Relaxed structures: amorphous In65Zn28Ga7 oxide

A learned potential made each cell by melting and quenching, and DFT then relaxed it at 0 K.

A cell of the glass, with its volume free (Ga3In27O57Zn12), relaxed in r2SCAN+rVV10:
99
Lattice="10.859 0 0 0 10.859 0 0 0 10.859" pbc="T T T"
Zn 6.383 5.314 0.123
O 3.192 1.246 0.247
O 10.343 8.996 0.529
Ga 6.761 10.723 0.513
In 4.713 2.811 0.599
O 8.129 6.184 0.595
O 2.774 8.458 0.861
O 6.529 1.795 0.979
In 10.144 1.879 1.114
In 4.809 8.073 1.063
O 4.941 10.205 1.246
In 8.017 8.111 1.456
In 2.061 4.195 1.72
O 5.776 4.407 1.732
In 9.965 5.627 1.87
O 0.08 3.635 2.018
O 0.719 0.566 2.148
Zn 2.668 1.036 2.081
O 7.575 10.052 2.193
O 6.204 7.272 2.35
O 3.499 2.901 2.449
O 1.417 5.983 2.408
In 0.128 9.331 2.512
In 7.06 2.898 2.638
O 8.923 1.932 2.791
O 9.581 7.592 2.862
O 8.45 4.724 3.03
Zn 5.486 10.386 3.077
In 6.181 5.612 3.587
O 1.699 8.561 3.623
O 6.174 1.13 3.818
In 8.27 0.214 3.936
O 3 0.664 3.926
In 9.749 3.467 4.129
O 4.7 8.937 4.108
Zn 0.899 0.944 4.158
Zn 4.558 2.299 4.22
In 2.263 6.664 4.156
O 10.291 10.224 4.291
O 6.197 3.662 4.418
Zn 8.755 7.818 4.585
O 4.165 5.906 4.692
In 2.912 9.68 4.845
O 0.593 2.698 4.959
O 7.746 9.451 5.146
O 7.097 6.789 5.209
O 8.866 1.638 5.364
O 1.165 5.602 5.579
In 5.891 8.523 5.706
O 3.637 2.738 5.868
O 8.944 4.351 5.854
Zn 0.108 9.488 6.04
O 1.218 0.333 6.135
In 7.399 2.936 6.151
In 1.926 3.813 6.19
O 1.698 8.312 6.34
O 9.646 7.75 6.416
Ga 4.664 5.715 6.48
Zn 2.938 1.07 6.608
O 3.914 10.158 6.651
In 10.36 1.499 6.825
In 8.161 5.918 6.889
O 6.175 4.724 6.986
Zn 8.46 9.479 7.024
O 6.048 1.717 7.059
In 0.515 6.696 7.225
O 4.725 7.41 7.216
O 3.44 4.804 7.636
O 6.671 9.252 7.576
O 9.956 10.397 7.724
O 0.934 2.907 7.828
In 4.886 3.215 7.899
O 8.776 2.423 7.983
In 2.899 8.728 8.016
In 5.348 0.036 8.09
O 10.026 5.471 8.223
O 3.628 1.559 8.403
Zn 10.183 3.552 8.799
O 7.7 6.563 8.797
O 1.954 6.933 8.852
In 6.047 7.853 9.04
O 4.389 9.341 9.318
Zn 3.344 5.635 9.47
O 1.509 9.669 9.478
In 2.103 2.265 9.581
O 6.439 0.579 9.668
In 7.64 2.262 9.796
O 5.831 3.617 9.794
In 10.412 10.512 9.815
Ga 9.102 5.773 9.895
O 0.253 1.667 10.123
O 4.904 6.529 10.334
O 9.009 3.85 10.372
O 2.861 4.036 10.601
In 1.142 7.783 10.665
Zn 3.272 10.183 10.74
O 8.804 0.633 10.829
O 10.745 6.135 10.848
O 6.8 8.813 10.775

A cell of the glass, with its volume free (Ga3In27O56Zn11), relaxed in r2SCAN+rVV10:
97
Lattice="10.8527 0 0 0 10.8527 0 0 0 10.8527" pbc="T T T"
In 9.828 7.766 0.07
O 10.562 0.751 0.222
O 5.398 10.548 0.256
Zn 8.697 4.676 0.584
O 8.103 9.874 0.686
O 1.587 6.024 0.822
Zn 4.439 8.995 0.75
O 3.174 2.354 0.897
In 5.432 6.006 0.907
In 1.634 0.89 0.952
Zn 2.668 4.321 1.067
O 0.2 8.988 1.096
O 6.492 2.014 1.298
O 9.607 6.145 1.269
Ga 6.765 0.08 1.533
In 1.987 8.054 1.577
O 2.691 10.087 1.816
In 9.85 10.517 1.945
O 4.032 7.517 2.132
O 4.419 4.689 2.285
In 4.679 2.611 2.377
O 7.976 4.207 2.362
Zn 0.239 5.597 2.373
O 6.579 6.902 2.543
O 8.287 0.835 2.83
O 0.578 0.914 2.82
O 1.634 4.253 2.844
Ga 7.714 2.556 3.052
O 5.976 10.362 3.152
Ga 7.689 5.759 3.375
O 1.36 7.085 3.379
O 9.34 9.203 3.526
In 3.107 5.816 3.569
In 5.349 8.349 3.683
O 3.434 1.592 3.764
O 6.042 2.477 3.922
In 1.982 10.687 3.89
O 9.468 6.056 3.988
In 2.007 3.03 4.509
In 10.511 7.812 4.535
O 3.664 9.609 4.623
In 7.887 10.344 4.559
O 8.621 2.91 4.905
In 4.797 0.477 4.991
O 4.187 7.036 4.973
O 7.011 5.153 5.063
O 0.972 9.35 5.222
O 3.274 4.545 5.292
O 6.642 8.836 5.262
O 1.441 1.289 5.596
O 0.316 3.89 5.603
In 9.27 4.834 5.623
In 6.707 2.986 5.813
In 10.281 1.92 5.856
In 2.602 8.168 5.914
O 9.225 0.206 5.98
O 6.597 0.878 6.001
In 5.139 5.651 6.196
O 0.978 6.758 6.229
O 9.342 8.144 6.486
Zn 10.478 9.797 6.612
Zn 1.763 4.901 6.822
Zn 7.399 8.297 6.934
O 4.068 0.816 6.989
O 5.823 3.995 7.327
O 8.961 5.169 7.645
O 6.285 6.798 7.564
In 2.099 1.33 7.676
O 3.179 8.903 7.736
O 10.635 2.283 7.903
O 2.511 3.324 7.858
O 3.62 6.043 7.93
In 10.324 6.893 7.852
In 5.915 0.525 7.998
O 0.425 10.584 8.159
O 6.331 9.38 8.344
O 0.701 5.269 8.594
In 4.751 7.852 8.637
In 4.237 3.949 8.709
Zn 10.206 3.948 8.77
Zn 7.43 5.863 8.835
O 7.725 1.089 8.998
In 9.765 0.973 9.239
In 1.812 9.463 9.245
O 5.235 2.178 9.348
O 8.541 7.505 9.343
O 0.53 7.816 9.39
O 2.485 0.546 9.748
In 2.183 6.261 9.675
Zn 7.188 8.977 10.079
In 7.088 2.709 10.201
O 9.141 3.245 10.235
O 6.852 4.869 10.448
O 3.029 8.193 10.395
Zn 4.194 1.068 10.531
O 3.855 5.034 10.456
O 5.712 7.687 10.526

A cell of the glass, with its volume free (Ga3In27O57Zn12), relaxed in r2SCAN+rVV10:
99
Lattice="10.8049 0 0 0 10.8049 0 0 0 10.8049" pbc="T T T"
In 4.644 3.952 0.446
Zn 1.301 2.107 0.629
Zn 2.554 6.713 0.631
O 8.176 0.405 0.831
O 4.318 5.967 0.767
O 6.017 8.389 0.847
O 3.572 10.261 0.77
O 0.843 0.266 0.908
O 1.377 8.256 1.201
O 8.112 3.422 1.31
Zn 4.453 1.1 1.43
O 9.312 8.482 1.397
Zn 7.463 9.48 1.446
Zn 10.059 10.292 1.5
O 6.918 6.091 1.844
O 9.938 5.644 1.871
O 1.775 2.922 2.288
O 4.71 2.942 2.273
Ga 8.243 4.981 2.306
In 8.283 1.699 2.543
In 2.638 9.526 2.537
O 1.711 5.996 2.664
In 0.117 7.556 2.754
In 5.73 7.5 2.884
In 0.437 4.289 2.954
O 3.741 0.455 3.165
O 6.522 9.588 3.236
O 9.205 10.67 3.295
O 9.995 2.528 3.472
O 3.779 7.987 3.516
O 0.971 9.341 3.783
In 2.827 2.253 3.906
In 5.809 3.611 3.884
O 7.738 4.474 4.044
O 4.858 5.575 4.017
Ga 3.048 6.109 3.952
O 6.943 1.71 4.199
O 9.666 7.591 4.415
In 5.348 0.18 4.517
In 8.194 9.177 4.575
In 10.533 0.734 4.675
O 7.073 7.318 4.677
O 10.344 4.987 4.76
O 2.486 4.28 4.906
O 4.572 2.419 5.094
Zn 9.143 3.502 5.105
Zn 8.573 6.078 5.161
O 1.562 1.289 5.289
O 2.105 6.905 5.373
In 0.45 8.323 5.624
Zn 5.793 6.296 5.654
Zn 3.422 8.513 5.749
O 9.84 9.923 5.925
O 6.864 10.218 5.943
O 3.987 10.358 5.946
O 9.342 1.976 6.183
In 1.009 5.179 6.213
In 3.794 3.729 6.542
In 7.452 1.264 6.6
O 4.875 7.664 6.671
O 5.445 4.884 6.925
O 8.116 5.043 6.923
In 2.298 0.319 7.047
O 1.806 8.985 7.053
O 10.766 6.787 7.204
O 0.432 3.81 7.624
In 6.332 8.933 7.56
O 2.971 2.324 7.735
O 6.077 2.326 7.732
O 8.301 8.268 7.778
O 2.779 5.439 7.906
Zn 8.937 6.439 7.995
In 9.791 9.733 8.049
Ga 6.859 4.088 8.071
Zn 4.563 6.278 8.197
O 0.526 0.434 8.345
In 10.126 2.177 8.268
O 8.545 0.557 8.364
In 1.614 7.325 8.445
O 3.223 10.616 8.945
In 4.398 1.505 8.998
O 5.964 10.49 9.043
O 8.242 3.087 9.07
O 5.696 7.565 9.098
In 1.669 4.096 9.27
O 0.071 8.639 9.48
O 5.873 4.715 9.593
O 2.941 8.052 9.84
In 7.33 1.251 9.899
O 8.628 5.981 9.973
O 1.072 5.977 10.163
In 4.688 9.177 10.151
In 1.694 9.907 10.212
O 0.017 3.03 10.254
O 2.977 2.924 10.42
Zn 9.143 4.058 10.514
O 5.509 1.885 10.738
In 6.481 6.473 10.663
In 10.177 7.121 10.798

A cell of the glass, with its volume free (Ga3In27O57Zn12), relaxed in r2SCAN+rVV10:
99
Lattice="10.8109 0 0 0 10.8109 0 0 0 10.8109" pbc="T T T"
O 10.625 9.342 0.028
O 9.973 1.551 0.072
Zn 6.304 3.801 0.31
In 7.105 7.643 0.534
O 1.266 6.299 0.63
O 7.319 2.217 0.686
O 1.87 3.404 0.798
O 1.983 0.264 0.902
Zn 6.538 0.404 0.878
In 3.351 1.887 1.214
O 9.876 4.142 1.29
O 6.851 5.494 1.251
In 4.188 9.451 1.299
O 9.146 7.188 1.437
In 10.795 0.123 1.505
O 7.493 9.565 1.538
O 5.294 7.591 1.708
Zn 8.95 2.427 1.796
O 4.998 3.196 1.966
In 4.772 5.375 1.991
In 0.887 4.596 2.261
Zn 2.071 7.059 2.293
In 8.574 5.417 2.412
O 5.253 0.008 2.527
O 2.933 8.635 2.696
O 2.859 5.316 2.827
Zn 10.16 8.03 2.803
O 9.315 0.832 2.866
O 2.857 1.4 3.244
O 0.289 9.606 3.246
O 8.076 3.577 3.339
Zn 6.245 2.9 3.396
O 0.274 6.386 3.379
Zn 6.154 7.465 3.423
In 7.414 10.431 3.461
O 0.416 3.271 3.806
Ga 4.564 0.92 4.028
O 5.4 5.751 4.133
O 8.019 6.628 4.073
In 2.171 9.374 4.403
Zn 10.354 0.174 4.535
O 6.511 1.232 4.518
In 2.403 3.056 4.463
O 6.439 8.874 4.585
O 4.521 2.717 4.82
In 9.418 3.3 4.967
O 8.767 9.993 5.092
O 3.903 10.431 5.226
Zn 6.915 5.432 5.387
O 2.271 7.538 5.388
In 0.65 6.203 5.498
In 3.904 6.174 5.539
O 2.349 4.806 5.711
In 8.224 8.025 5.684
O 9.659 1.463 5.919
O 1.086 10.34 5.94
O 7.659 3.817 6.114
O 10.198 4.768 6.228
Zn 5.323 9.234 6.162
O 10.236 7.784 6.261
O 1.914 2.212 6.358
In 5.957 2.641 6.414
Ga 8.322 0.092 6.726
O 4.842 7.463 6.832
O 4.974 4.535 6.916
In 2.968 0.464 6.961
O 7.577 6.425 7.06
O 7.165 9.404 7.127
Ga 0.271 9.141 7.163
In 0.21 1.618 7.52
In 3.021 3.739 7.462
O 7.152 1.316 7.578
O 4.408 1.918 7.752
In 8.827 4.841 7.852
O 4.281 9.885 7.899
O 9.787 10.392 7.908
Zn 7.111 7.916 8.319
O 1.394 8.439 8.436
O 9.662 2.858 8.48
O 3.274 5.857 8.514
In 3.633 7.933 8.534
O 1.647 0.608 8.578
In 5.499 5.423 8.752
In 5.503 0.416 8.857
O 1.665 3.609 8.97
O 7.114 4.032 9.174
O 10.118 5.37 9.437
In 8.095 2.008 9.521
O 5.771 7.34 9.564
O 8.492 7.96 9.707
Zn 9.029 9.854 9.737
O 7.346 0.024 9.846
In 1.691 9.929 9.975
In 0.003 3.438 10.246
In 2.533 5.057 10.284
In 10.346 7.146 10.446
O 3.254 8.646 10.466
O 4.577 4.768 10.651
O 4.681 0.608 10.808

A cell of the glass, with its volume free (Ga3In27O56Zn11), relaxed in r2SCAN+rVV10:
97
Lattice="10.764 0 0 0 10.764 0 0 0 10.764" pbc="T T T"
In 9.94 2.958 0.319
Ga 1.948 4.495 0.292
O 2.751 0.288 0.479
O 6.846 5.492 0.595
O 5.035 9.051 0.805
O 5.829 1.524 0.863
In 3.823 1.948 0.994
O 9.874 7.161 1.018
O 8.023 10.696 0.955
In 4.17 7.132 1.1
Zn 1.002 0.008 1.402
O 3.059 5.403 1.415
O 2.309 8.097 1.444
O 0.366 4.391 1.529
Zn 6.863 9.136 1.46
O 8.265 2.749 1.761
O 0.004 1.609 1.862
Zn 3.614 9.91 1.988
Ga 6.54 2.238 2.397
Zn 10.411 5.929 2.369
In 8.984 0.837 2.576
O 2.74 2.843 2.557
In 6.917 5.374 2.704
O 5.689 3.731 2.933
O 5.137 6.422 2.854
O 4.515 0.758 2.954
Zn 0.805 3.038 3.009
O 1.785 10.195 3.092
In 3.782 4.646 3.174
O 6.994 8.834 3.354
O 8.647 6.03 3.516
In 1.969 8.148 3.666
O 7.21 1.157 3.759
O 0.064 7.297 3.781
In 8.918 8.312 3.884
O 4.081 8.869 3.883
O 9.568 10.287 4.058
In 5.685 10.31 4.295
In 3.195 1.612 4.354
O 2.82 6.241 4.362
O 0.396 4.265 4.586
Zn 0.597 10.627 4.626
O 1.143 1.689 4.736
In 4.715 7.166 4.889
O 3.651 3.6 5.058
In 9.976 5.863 5.249
O 6.069 5.684 5.421
Zn 7.894 1.383 5.589
O 4.17 0.362 5.756
O 1.273 9.203 5.779
Zn 0.05 2.753 5.899
In 2.109 4.914 5.871
O 8.94 7.747 5.968
O 6.82 10.543 6.088
O 6.676 2.546 6.577
In 5.142 4.004 6.602
O 0.757 6.369 6.728
O 3.9 7.855 6.696
O 9.336 1.957 6.794
In 3.007 9.742 6.832
O 8.99 4.991 6.901
In 7.362 6.403 6.924
Zn 7.951 9.386 7.06
O 1.02 3.671 7.333
In 0.081 8.298 7.326
O 3.459 5.016 7.475
In 5.547 0.828 7.565
O 4.287 2.429 7.796
O 6.746 8.104 7.799
In 8.073 3.361 8.029
O 9.601 9.878 7.951
O 1.572 0.718 8.105
O 6.439 4.966 8.131
Zn 10.397 0.937 8.17
In 0.011 5.218 8.433
In 3.157 6.821 8.382
In 2.439 2.66 8.551
O 4.194 10.131 8.562
O 1.833 8.496 8.71
O 9.952 7.186 8.993
O 6.862 10.705 9.103
In 5.687 8.825 9.447
O 6.773 2.823 9.549
Zn 2.292 10.311 9.537
O 9.234 4.46 9.67
O 9.198 1.421 9.752
O 1.606 5.897 9.783
O 4.678 6.796 9.826
In 5.548 4.531 9.969
In 9.017 9.808 10.016
O 1.114 3.089 10.121
Ga 7.247 1.271 10.402
O 3.702 3.551 10.362
In 8.485 6.418 10.412
O 7.568 8.318 10.522
In 0.812 7.739 10.67
O 0.229 9.773 10.692

A cell of the glass, with its volume free (Ga3In27O57Zn12), relaxed in r2SCAN+rVV10:
99
Lattice="10.8057 0 0 0 10.8057 0 0 0 10.8057" pbc="T T T"
O 8.635 9.391 0.106
O 1.406 10.476 0.167
Ga 9.198 7.692 0.395
In 7.761 5.018 0.545
O 2.821 7.775 0.509
O 4.335 10.678 0.513
O 7.05 0.929 0.587
Ga 1.39 6.263 0.618
In 0.152 3.063 0.692
O 5.847 5.94 0.877
O 10.117 1.123 0.987
Zn 3.317 3.964 1.114
In 5.281 1.649 1.387
O 9.039 3.579 1.652
Zn 8.387 1.56 1.794
O 1.845 2.933 1.779
In 3.847 9.07 1.804
O 8.606 6.721 1.883
O 5.998 9.051 1.903
In 0.666 10.699 2.172
O 1.251 6.15 2.432
In 6.34 7.076 2.523
O 10.293 9.035 2.825
O 6.635 2.679 2.926
O 3.962 4.44 2.896
O 4.142 1.593 3.143
O 2.491 9.986 3.113
O 4.25 7.447 3.329
O 8.381 0.605 3.506
O 0.532 1.414 3.627
In 8.504 3.994 3.586
In 10.536 6.985 3.573
Ga 5.503 3.949 3.726
In 2.315 2.563 3.79
O 6.84 5.318 3.762
In 2.815 5.93 3.882
In 8.481 9.389 3.955
O 6.907 8.038 4.364
In 4.04 0.131 4.554
Zn 6.948 1.572 4.617
O 9.764 5.249 4.646
Zn 1.761 9.079 4.683
O 1.844 4.28 4.8
O 1.446 7.201 5.004
In 9.958 1.106 5.118
O 9.417 7.847 5.166
O 8.467 2.747 5.293
Zn 7.993 6.509 5.279
In 5 7.976 5.304
O 5.346 3.352 5.438
O 5.835 0.464 5.74
O 3.003 1.508 5.732
O 3.466 9.328 5.709
O 0.589 10.196 5.723
O 3.93 6.233 5.897
O 8.712 10.427 5.922
In 0.254 4.243 6.078
O 0.269 2.146 6.616
O 7.146 5.675 6.76
Zn 7.86 3.748 6.949
In 5.103 4.81 6.893
In 10.089 8.969 6.908
In 2.202 6.881 7.003
In 1.669 0.58 7.112
O 5.824 8.531 7.101
In 4.722 1.74 7.174
In 7.174 10.209 7.254
O 9.586 4.251 7.721
O 1.355 5.08 7.718
O 6.447 2.83 7.871
O 0.393 7.522 7.937
O 3.853 3.474 8.041
O 8.394 8.671 8.082
O 3.352 0.354 8.359
Zn 10.265 2.494 8.406
In 6.972 7.142 8.4
Zn 4.516 9.439 8.369
O 0.424 10.175 8.447
O 3.139 7.959 8.552
O 6.074 0.156 8.808
O 8.924 1.202 8.818
O 5.411 5.648 8.817
In 10.362 5.849 8.885
Zn 2.248 3.883 9.032
Zn 7.221 1.813 9.486
Zn 5.271 3.721 9.524
O 1.044 2.439 9.587
O 5.679 8.277 9.75
In 1.591 8.805 9.673
O 8.488 6.421 9.869
In 10.001 10.756 10.062
Zn 2.926 0.932 10.292
In 4.365 6.714 10.275
O 2.777 5.247 10.527
O 6.852 3.416 10.558
O 0.077 4.999 10.718
O 0.192 7.595 10.724
O 4.093 2.597 10.752
In 6.483 9.844 10.804
